Relaxed structures from a DFT study of self-trapped holes (a peroxide at charge +2) in amorphous In-Ga oxide (In:Ga = 1:5)

They can include metastable forms and reference structures, such as a clean host or a free molecule. Learned potentials proposed many of the starting structures, and made any amorphous part.

A periodic cell (Ga60In12O108, charge +2), relaxed in r2SCAN:
180
Lattice="12.9771 0 0 0 12.9771 0 0 0 12.9771" pbc="T T T"
O 6.51 3.215 0.02
Ga 7.984 2.044 0.082
O 11.284 5.298 0.132
Ga 11.447 7.228 0.137
Ga 2.681 8.188 0.103
Ga 8.342 9.344 0.107
O 12.397 9.993 0.149
O 4.246 4.338 0.246
O 11.973 2.364 0.263
Ga 12.881 4.064 0.383
In 10.874 11.358 0.512
O 1.587 3.145 0.669
O 8.429 5.686 0.678
Ga 5.065 5.944 0.676
O 2.21 12.666 0.755
O 3.354 6.665 0.889
O 9.992 8.081 0.873
O 5.074 12.208 0.851
O 9.465 2.768 1.048
Ga 2.528 4.881 1.026
O 4.025 1.68 1.141
Ga 9.851 4.58 1.118
In 7.359 12.103 1.169
O 7.479 8.165 1.336
Ga 5.582 2.601 1.497
O 12.632 7.662 1.548
O 1.975 9.271 1.476
O 8.997 10.611 1.512
Ga 10.98 1.696 1.681
O 4.771 9.506 1.653
O 7.003 1.283 1.763
Ga 0.074 9.524 1.902
Ga 2.497 2.305 1.994
Ga 8.924 7.033 1.989
O 10.858 12.865 2.016
O 12.796 4.634 2.223
O 5.681 6.405 2.332
Ga 5.976 8.294 2.32
O 0.315 11.425 2.416
Ga 1.812 12.389 2.506
O 3.07 3.974 2.651
Ga 3.256 9.669 2.699
Ga 4.872 12.254 2.682
O 9.787 5.429 2.803
Ga 0.023 6.394 2.77
O 6.128 3.598 2.947
O 11.309 10.132 2.966
O 6.543 11.541 3.017
Ga 9.514 9.768 3.119
O 1.842 6.255 3.22
O 3.268 11.453 3.208
O 1.758 1.131 3.288
O 11.545 2.224 3.353
Ga 11.76 11.921 3.475
O 9.059 8.026 3.605
O 4.894 0.78 3.699
Ga 5.884 5.217 3.772
In 6.869 1.879 3.926
O 0.755 8.76 3.937
O 8.924 2.524 4.094
O 6.266 8.653 4.072
In 12.428 3.951 4.165
O 3.576 8.617 4.176
Ga 2.65 4.842 4.266
O 12.212 6.067 4.44
Ga 2.078 7.59 4.484
O 7.385 5.948 4.637
O 8.838 10.684 4.589
Ga 7.202 11.527 4.738
In 9.294 5 4.797
O 4.396 5.238 4.834
O 10.838 12.885 4.84
Ga 10.473 1.712 4.862
O 1.386 3.557 4.886
Ga 7.671 7.776 4.868
O 12.908 11.505 5.04
Ga 1.446 1.703 5.09
O 7.489 0.339 5.188
O 8.219 3.225 5.253
Ga 12.976 9.708 5.294
Ga 4.963 9.14 5.412
Ga 4.538 0.91 5.462
O 5.505 2.476 5.574
O 10.876 3.558 5.572
O 5.85 10.777 5.705
O 2.24 6.304 5.805
Ga 11.725 6.901 6.013
O 11.504 8.738 5.961
O 2.823 1.108 6.118
O 12.934 1.312 6.104
Ga 11.952 12.464 6.348
O 10.111 6.075 6.444
O 8.117 8.568 6.417
O 5.47 7.75 6.563
O 3.672 10.003 6.585
In 9.353 10.159 6.589
O 9.896 1.431 6.76
In 4.311 6.073 6.798
Ga 8.196 0.686 6.874
O 0.894 9.641 6.942
O 4.969 0.06 7.027
O 11.023 11.056 7.22
Ga 5.918 2.856 7.266
O 8.204 11.899 7.335
Ga 10.393 3.115 7.351
Ga 4.801 11.247 7.358
O 12.772 6.486 7.455
O 5.745 4.648 7.636
Ga 1.535 6.063 7.695
Ga 2.5 9.271 7.734
O 2.958 4.801 7.909
Ga 3.322 0.809 7.992
Ga 0.159 1.554 8.017
O 7.235 1.797 8.051
O 2.686 7.464 8.132
In 6.871 8.392 8.131
In 12.121 9.514 8.098
O 12.546 12.79 8.135
O 12.034 3.04 8.255
Ga 9.819 6.146 8.305
O 4.565 2.189 8.506
O 9.26 4.029 8.469
O 8.122 6.703 8.506
O 5.902 10.342 8.54
O 1.859 1.844 8.682
O 3.337 12.091 8.721
O 10.754 7.941 8.777
O 8.551 9.731 8.923
Ga 7.47 11.215 8.874
Ga 3.899 3.832 9.142
In 6.752 5.429 9.322
O 5.684 7.262 9.478
O 0.374 8.594 9.539
O 2.936 9.518 9.53
O 11.122 5.544 9.595
O 0.96 6.067 9.74
Ga 12.249 7.028 9.694
Ga 11.945 3.941 9.893
Ga 11.957 12.368 9.865
In 6.4 1.358 9.979
Ga 2.109 7.831 10.041
O 11.689 10.523 10.075
O 5.469 4.021 10.217
O 7.416 12.464 10.193
O 12.843 1.126 10.323
Ga 9.03 3.527 10.308
Ga 2.888 11.193 10.283
In 9.891 9.067 10.424
O 10.388 0.233 10.501
Ga 1.566 2.151 10.568
O 2.946 3.583 10.739
O 8.216 5.102 10.822
O 10.686 3.039 10.902
O 3.242 6.518 10.877
O 0.431 3.666 10.953
O 1.142 11.227 11.041
O 8.026 2.182 11.052
Ga 1.833 5.125 11.101
Ga 4.848 7.437 11.058
Ga 0.042 9.584 11.337
Ga 8.927 12.398 11.255
O 11.629 7.909 11.392
O 2.277 0.788 11.536
O 4.979 1.457 11.5
Ga 11.504 1.465 11.61
O 8.39 8.125 11.596
O 4.03 11.58 11.671
Ga 4.952 3.311 11.841
O 1.449 8.373 11.776
O 9.504 10.687 11.873
Ga 7.904 6.417 12.076
O 4.261 8.817 12.145
O 6.016 6.485 12.193
Ga 1.008 12.597 12.316
O 12.145 12.762 12.433
Ga 3.852 0.306 12.639
O 1.163 5.466 12.808
Ga 5.026 10.441 12.824
O 6.868 10.516 12.767
O 8.621 0.247 12.879

A periodic cell (Ga60In12O108, charge +2), relaxed in HSE06:
180
Lattice="12.9771 0 0 0 12.9771 0 0 0 12.9771" pbc="T T T"
O 6.51 3.195 0.027
Ga 7.99 2.042 0.091
Ga 2.677 8.186 0.102
Ga 8.344 9.341 0.126
O 12.389 9.997 0.148
O 4.249 4.341 0.214
O 11.28 5.306 0.171
Ga 11.44 7.233 0.161
O 11.955 2.393 0.268
Ga 12.872 4.074 0.419
In 10.883 11.364 0.525
O 1.575 3.133 0.662
O 8.433 5.695 0.675
Ga 5.047 5.946 0.673
O 2.198 12.696 0.735
O 5.076 12.208 0.846
O 3.333 6.649 0.874
O 9.991 8.084 0.897
Ga 2.531 4.854 0.979
O 4.033 1.682 1.125
O 9.464 2.77 1.051
Ga 9.837 4.583 1.129
In 7.353 12.094 1.17
O 7.481 8.168 1.357
Ga 5.592 2.581 1.501
O 1.976 9.258 1.488
O 8.995 10.617 1.516
O 12.632 7.666 1.566
Ga 10.985 1.696 1.683
O 4.771 9.496 1.653
O 7.003 1.273 1.776
Ga 0.076 9.53 1.89
Ga 2.502 2.299 1.97
Ga 8.921 7.035 1.998
O 10.861 12.868 2.026
O 12.819 4.647 2.241
O 5.668 6.402 2.325
Ga 5.972 8.289 2.328
O 0.323 11.416 2.429
Ga 1.811 12.391 2.477
O 3.065 3.974 2.616
Ga 3.261 9.673 2.698
Ga 4.871 12.264 2.672
O 9.759 5.429 2.811
Ga 0.04 6.405 2.789
O 6.123 3.582 2.951
O 11.303 10.14 2.951
O 6.536 11.546 3.012
Ga 9.513 9.771 3.119
O 1.851 6.266 3.247
O 3.267 11.46 3.176
O 1.769 1.131 3.265
O 11.541 2.24 3.35
Ga 11.761 11.914 3.475
O 9.054 8.036 3.611
O 4.899 0.777 3.7
Ga 5.897 5.211 3.757
In 6.869 1.864 3.925
O 0.764 8.746 3.976
O 8.906 2.497 4.106
O 6.257 8.64 4.081
In 12.433 3.949 4.169
Ga 2.662 4.836 4.23
O 3.579 8.639 4.182
O 12.205 6.054 4.437
Ga 2.1 7.596 4.502
O 7.385 5.958 4.632
O 8.827 10.681 4.593
Ga 7.188 11.518 4.73
In 9.296 5.024 4.804
O 4.403 5.211 4.813
O 10.843 12.894 4.835
Ga 10.471 1.718 4.853
O 1.397 3.561 4.856
Ga 7.671 7.785 4.87
O 12.885 11.487 5.041
Ga 1.469 1.708 5.058
O 7.468 0.324 5.198
O 8.242 3.247 5.204
Ga 0.012 9.7 5.324
Ga 4.96 9.131 5.428
Ga 4.548 0.912 5.46
O 5.536 2.459 5.582
O 10.874 3.555 5.563
O 5.847 10.767 5.706
O 2.285 6.323 5.822
Ga 11.743 6.883 6.015
O 11.535 8.714 5.984
O 2.835 1.121 6.1
O 12.957 1.314 6.058
Ga 11.929 12.446 6.335
O 10.12 6.072 6.445
O 8.105 8.583 6.42
O 5.456 7.737 6.579
O 3.674 9.996 6.603
In 9.33 10.174 6.593
O 9.865 1.44 6.741
In 4.329 6.041 6.764
Ga 8.183 0.674 6.876
O 4.954 0.049 7.018
O 0.886 9.687 6.98
O 11.018 11.026 7.21
Ga 5.913 2.844 7.278
Ga 10.378 3.11 7.338
O 12.789 6.45 7.437
Ga 4.803 11.242 7.359
O 8.211 11.897 7.36
O 5.75 4.638 7.638
Ga 1.552 6.087 7.696
Ga 2.491 9.293 7.757
Ga 0.163 1.569 7.939
O 2.978 4.835 7.923
Ga 3.324 0.805 7.978
O 7.218 1.772 8.063
In 6.872 8.383 8.135
In 12.107 9.495 8.107
O 12.472 12.843 8.104
O 12.021 3.022 8.23
O 2.655 7.496 8.161
Ga 9.826 6.154 8.305
O 4.545 2.198 8.486
O 9.269 4.019 8.476
O 8.119 6.685 8.475
O 5.912 10.338 8.531
O 1.84 1.817 8.653
O 3.338 12.096 8.723
O 10.752 7.936 8.805
O 8.545 9.718 8.947
Ga 7.472 11.201 8.889
Ga 3.913 3.84 9.136
In 6.755 5.433 9.315
O 5.721 7.268 9.508
O 11.128 5.538 9.583
O 0.347 8.603 9.565
O 2.916 9.534 9.55
Ga 12.237 7.032 9.748
O 0.948 6.09 9.753
Ga 11.924 12.39 9.828
Ga 11.946 3.93 9.859
In 6.441 1.346 10.001
Ga 2.091 7.838 10.05
O 11.692 10.548 10.067
O 5.479 4.025 10.211
O 7.435 12.455 10.201
Ga 9.045 3.542 10.317
Ga 2.888 11.207 10.291
O 12.855 1.072 10.36
In 9.892 9.071 10.442
O 10.388 0.234 10.532
Ga 1.571 2.14 10.528
O 2.948 3.582 10.713
O 8.214 5.115 10.814
O 10.701 3.033 10.885
O 0.448 3.647 10.874
O 3.233 6.529 10.878
O 8.037 2.201 11.062
Ga 1.824 5.109 11.073
Ga 4.839 7.434 11.062
O 1.154 11.234 11.063
Ga 0.054 9.612 11.338
Ga 8.934 12.388 11.275
O 11.607 7.904 11.414
O 2.294 0.797 11.515
O 4.997 1.458 11.48
Ga 11.519 1.467 11.62
O 8.407 8.126 11.62
O 4.041 11.582 11.671
Ga 4.973 3.306 11.83
O 1.44 8.382 11.786
O 9.516 10.688 11.887
Ga 7.895 6.421 12.078
O 6.011 6.497 12.207
O 4.258 8.815 12.152
Ga 0.997 12.635 12.29
O 12.144 12.794 12.502
Ga 3.855 0.306 12.624
O 1.155 5.433 12.78
Ga 5.029 10.437 12.824
O 6.87 10.51 12.78
O 8.592 0.243 12.883

A periodic cell (Ga60In12O108, charge +1, net moment 1 μB), relaxed in r2SCAN:
180
Lattice="12.9771 0 0 0 12.9771 0 0 0 12.9771" pbc="T T T"
Ga 7.93 2.024 0.035
O 6.485 3.233 0.027
O 11.269 5.287 0.142
Ga 11.449 7.218 0.127
Ga 2.65 8.186 0.101
Ga 8.318 9.335 0.102
O 12.367 9.985 0.125
O 4.203 4.326 0.204
O 11.959 2.375 0.254
Ga 12.859 4.062 0.392
In 10.843 11.358 0.473
Ga 5.015 5.925 0.649
O 1.569 3.122 0.65
O 8.401 5.668 0.722
O 2.183 12.688 0.708
O 3.305 6.648 0.866
O 9.995 8.058 0.875
O 5.041 12.191 0.874
O 9.425 2.749 0.998
Ga 2.49 4.863 0.974
Ga 9.831 4.555 1.119
O 4.015 1.651 1.185
In 7.327 12.08 1.153
O 7.483 8.143 1.339
Ga 5.561 2.594 1.49
O 12.646 7.659 1.533
O 1.967 9.289 1.474
O 8.976 10.59 1.494
Ga 10.936 1.681 1.638
O 6.986 1.258 1.73
O 4.766 9.482 1.65
Ga 0.057 9.537 1.875
Ga 2.487 2.317 1.989
Ga 8.946 7.005 2.003
O 10.807 12.854 1.988
O 12.857 4.647 2.217
O 5.632 6.389 2.302
Ga 5.969 8.266 2.308
O 0.306 11.437 2.4
Ga 1.805 12.402 2.46
O 3.061 3.997 2.615
Ga 3.258 9.689 2.694
Ga 4.867 12.319 2.718
O 9.828 5.405 2.8
Ga 0.037 6.408 2.78
O 6.133 3.583 2.921
O 11.303 10.126 2.924
O 6.526 11.54 3.014
Ga 9.513 9.741 3.091
O 1.858 6.289 3.226
O 3.26 11.478 3.185
O 1.77 1.132 3.273
O 11.467 2.271 3.287
Ga 11.738 11.926 3.439
O 9.074 8.002 3.602
Ga 5.86 5.194 3.724
O 4.962 0.818 3.771
In 6.988 1.847 3.845
O 0.747 8.762 3.948
In 12.441 3.927 4.148
O 6.277 8.58 4.067
O 8.847 2.706 4.179
Ga 2.649 4.859 4.239
O 3.578 8.623 4.16
O 12.246 6.054 4.444
Ga 2.076 7.608 4.502
O 7.394 5.873 4.569
O 8.844 10.641 4.571
Ga 7.211 11.494 4.726
Ga 10.372 1.758 4.79
In 9.265 4.829 4.761
O 4.402 5.202 4.826
O 10.818 12.935 4.766
O 1.411 3.563 4.855
Ga 7.689 7.696 4.853
O 12.835 11.489 5.023
Ga 1.549 1.713 5.082
O 7.557 0.296 5.154
Ga 12.945 9.701 5.296
Ga 4.975 9.094 5.399
Ga 4.729 1.054 5.565
O 5.804 2.544 5.561
O 10.931 3.512 5.556
O 5.862 10.726 5.684
O 2.263 6.305 5.806
O 0.037 1.287 6.024
Ga 11.704 6.864 6.01
O 11.481 8.713 5.957
O 2.97 1.252 6.118
O 8.371 3.636 6.313
Ga 11.873 12.495 6.297
O 10.107 6.021 6.434
O 8.121 8.494 6.404
O 5.479 7.702 6.551
O 3.674 9.957 6.566
In 9.362 10.08 6.562
O 9.916 1.351 6.729
In 4.321 6.031 6.794
Ga 8.228 0.591 6.874
O 0.886 9.649 6.937
O 5.024 0.026 7.041
Ga 6.677 3.187 7.001
O 10.996 11.047 7.189
Ga 10.197 3.107 7.286
Ga 4.798 11.221 7.315
O 8.184 11.805 7.3
O 12.79 6.495 7.443
O 5.752 4.614 7.71
Ga 1.552 6.051 7.693
Ga 2.494 9.265 7.734
Ga 0.111 1.599 7.896
O 2.995 4.781 7.912
Ga 3.333 0.787 7.997
O 7.306 1.746 8.028
O 2.687 7.46 8.13
In 6.866 8.362 8.121
In 12.11 9.523 8.092
O 12.445 12.854 8.071
O 11.905 2.998 8.198
Ga 9.809 6.12 8.29
O 8.118 6.683 8.54
O 5.879 10.302 8.515
O 1.799 1.812 8.604
O 9.243 4.038 8.589
O 4.542 2.01 8.701
O 3.285 12.036 8.66
O 10.747 7.944 8.762
O 8.522 9.693 8.93
Ga 7.44 11.18 8.862
Ga 4.018 3.738 9.048
In 6.751 5.443 9.415
O 5.677 7.266 9.49
O 0.36 8.602 9.535
O 2.929 9.5 9.535
O 11.131 5.537 9.57
O 0.975 6.082 9.714
Ga 12.249 7.021 9.664
Ga 11.9 3.896 9.824
Ga 11.891 12.399 9.787
In 6.295 1.377 9.878
Ga 2.094 7.816 10.041
O 11.68 10.55 10.046
O 7.374 12.469 10.14
O 5.524 3.958 10.224
O 12.838 1.056 10.348
Ga 2.886 11.186 10.266
Ga 9.001 3.502 10.389
In 9.879 9.047 10.419
O 10.352 0.234 10.502
Ga 1.581 2.133 10.471
O 2.982 3.564 10.67
O 0.444 3.634 10.806
O 10.682 3.028 10.921
O 8.219 5.096 10.904
O 3.233 6.517 10.882
O 7.965 2.143 11.036
Ga 1.844 5.07 11.028
O 1.153 11.209 11.047
Ga 4.821 7.45 11.058
Ga 8.869 12.405 11.221
Ga 0.039 9.597 11.318
O 11.609 7.897 11.377
O 2.29 0.786 11.475
O 5.019 1.42 11.58
Ga 11.503 1.45 11.609
O 8.378 8.114 11.608
O 4.031 11.574 11.655
Ga 4.92 3.274 11.824
O 1.42 8.363 11.775
O 9.471 10.686 11.843
Ga 7.885 6.423 12.132
O 5.993 6.491 12.193
O 4.231 8.819 12.151
Ga 0.984 12.634 12.25
O 12.128 12.778 12.48
Ga 3.841 0.298 12.629
O 1.136 5.417 12.729
Ga 4.997 10.438 12.835
O 6.839 10.497 12.758
O 8.584 0.222 12.861

A periodic cell (Ga60In12O108, charge +1, net moment 1 μB), relaxed in HSE06:
180
Lattice="12.9771 0 0 0 12.9771 0 0 0 12.9771" pbc="T T T"
Ga 7.937 2.025 0.029
O 6.485 3.213 0.036
Ga 11.441 7.219 0.149
Ga 2.647 8.187 0.101
Ga 8.316 9.334 0.117
O 12.362 9.996 0.121
O 4.207 4.333 0.181
O 11.267 5.292 0.173
O 11.947 2.393 0.254
Ga 12.855 4.068 0.417
In 10.848 11.367 0.47
Ga 5.001 5.931 0.648
O 1.56 3.114 0.657
O 8.407 5.678 0.71
O 2.175 12.708 0.698
Ga 2.494 4.842 0.944
O 3.289 6.638 0.856
O 9.994 8.06 0.897
O 5.045 12.194 0.868
O 9.425 2.751 0.991
Ga 9.819 4.557 1.124
O 4.022 1.656 1.174
In 7.324 12.077 1.151
O 7.483 8.149 1.358
Ga 5.577 2.568 1.5
O 12.643 7.665 1.549
O 1.965 9.277 1.486
O 8.979 10.597 1.49
Ga 10.94 1.685 1.638
O 6.995 1.249 1.748
O 4.764 9.474 1.654
Ga 0.054 9.545 1.861
Ga 2.495 2.313 1.979
Ga 8.94 7.006 2.007
O 10.818 12.857 1.984
O 12.87 4.659 2.228
O 5.625 6.389 2.297
Ga 5.966 8.264 2.318
O 0.314 11.431 2.413
Ga 1.806 12.404 2.443
O 3.06 3.997 2.594
Ga 3.259 9.688 2.696
Ga 4.87 12.316 2.708
O 9.795 5.4 2.803
Ga 0.052 6.418 2.794
O 6.13 3.57 2.926
O 11.3 10.134 2.909
O 6.524 11.536 3.004
Ga 9.515 9.742 3.082
O 1.864 6.293 3.248
O 3.261 11.481 3.159
O 1.783 1.13 3.264
O 11.449 2.292 3.284
Ga 11.739 11.921 3.438
O 9.069 8.01 3.602
Ga 5.872 5.191 3.711
O 4.969 0.807 3.765
In 6.993 1.841 3.852
O 0.756 8.743 3.989
In 12.441 3.929 4.146
O 6.268 8.559 4.079
O 8.824 2.712 4.224
Ga 2.658 4.852 4.216
O 3.58 8.638 4.168
O 12.236 6.043 4.436
Ga 2.097 7.606 4.519
O 7.399 5.877 4.564
O 8.838 10.638 4.564
Ga 7.201 11.486 4.714
Ga 10.362 1.769 4.786
O 1.412 3.562 4.828
In 9.265 4.83 4.761
O 4.409 5.181 4.808
O 10.832 12.951 4.761
Ga 7.696 7.7 4.853
O 12.814 11.47 5.023
Ga 1.56 1.715 5.068
O 7.547 0.282 5.155
Ga 12.953 9.691 5.323
Ga 4.974 9.084 5.414
Ga 4.724 1.047 5.551
O 5.805 2.526 5.56
O 10.93 3.513 5.554
O 5.857 10.719 5.677
O 2.302 6.312 5.819
O 0.061 1.274 6.013
Ga 11.714 6.846 6.01
O 11.502 8.692 5.978
O 2.977 1.267 6.111
O 8.352 3.64 6.303
Ga 11.866 12.481 6.291
O 10.109 6.016 6.429
O 8.112 8.513 6.403
O 5.465 7.691 6.571
O 3.676 9.952 6.581
In 9.351 10.094 6.552
O 9.899 1.359 6.718
In 4.337 6.001 6.764
Ga 8.224 0.583 6.868
O 5.005 0.017 7.024
Ga 6.657 3.164 7.005
O 0.875 9.684 6.971
O 10.996 11.023 7.177
Ga 10.218 3.097 7.287
Ga 4.801 11.215 7.314
O 8.197 11.804 7.313
O 12.804 6.459 7.42
O 5.764 4.606 7.705
Ga 1.565 6.067 7.694
Ga 2.484 9.284 7.75
Ga 0.123 1.592 7.87
O 3.016 4.805 7.925
Ga 3.35 0.787 7.989
O 7.297 1.732 8.022
In 6.873 8.356 8.123
In 12.096 9.505 8.101
O 12.398 12.876 8.06
O 11.918 2.984 8.187
O 2.656 7.486 8.152
Ga 9.813 6.111 8.286
O 8.114 6.665 8.509
O 5.892 10.3 8.499
O 1.801 1.788 8.595
O 9.261 4.025 8.578
O 4.554 2.013 8.699
O 3.3 12.044 8.669
O 10.746 7.94 8.789
Ga 7.446 11.172 8.866
O 8.515 9.684 8.953
Ga 4.023 3.739 9.053
In 6.749 5.45 9.405
O 5.713 7.278 9.52
O 2.91 9.515 9.547
O 11.138 5.534 9.559
O 0.336 8.607 9.558
O 0.962 6.099 9.726
Ga 12.234 7.025 9.716
Ga 11.903 3.892 9.803
Ga 11.875 12.408 9.776
In 6.309 1.373 9.881
Ga 2.078 7.824 10.045
O 11.683 10.564 10.043
O 7.386 12.47 10.132
O 5.519 3.981 10.226
Ga 2.889 11.198 10.271
O 12.849 1.027 10.364
Ga 9.012 3.514 10.377
In 9.877 9.053 10.433
O 10.355 0.236 10.523
Ga 1.59 2.132 10.452
O 2.976 3.569 10.652
O 0.454 3.624 10.759
O 10.691 3.025 10.903
O 8.214 5.108 10.886
O 3.225 6.532 10.882
O 7.963 2.168 11.029
Ga 1.836 5.066 11.009
Ga 4.815 7.45 11.063
O 1.161 11.222 11.058
Ga 8.87 12.404 11.225
Ga 0.05 9.62 11.317
O 11.589 7.888 11.398
O 2.297 0.798 11.471
O 5.023 1.426 11.564
Ga 11.514 1.456 11.608
O 8.394 8.117 11.629
O 4.034 11.576 11.66
Ga 4.941 3.275 11.823
O 1.415 8.376 11.781
O 9.478 10.696 11.847
Ga 7.878 6.425 12.125
O 5.989 6.506 12.207
O 4.229 8.819 12.159
Ga 0.979 12.659 12.235
O 12.13 12.8 12.508
Ga 3.843 0.302 12.62
O 1.133 5.39 12.714
Ga 4.998 10.437 12.836
O 6.839 10.494 12.77
O 8.551 0.224 12.853
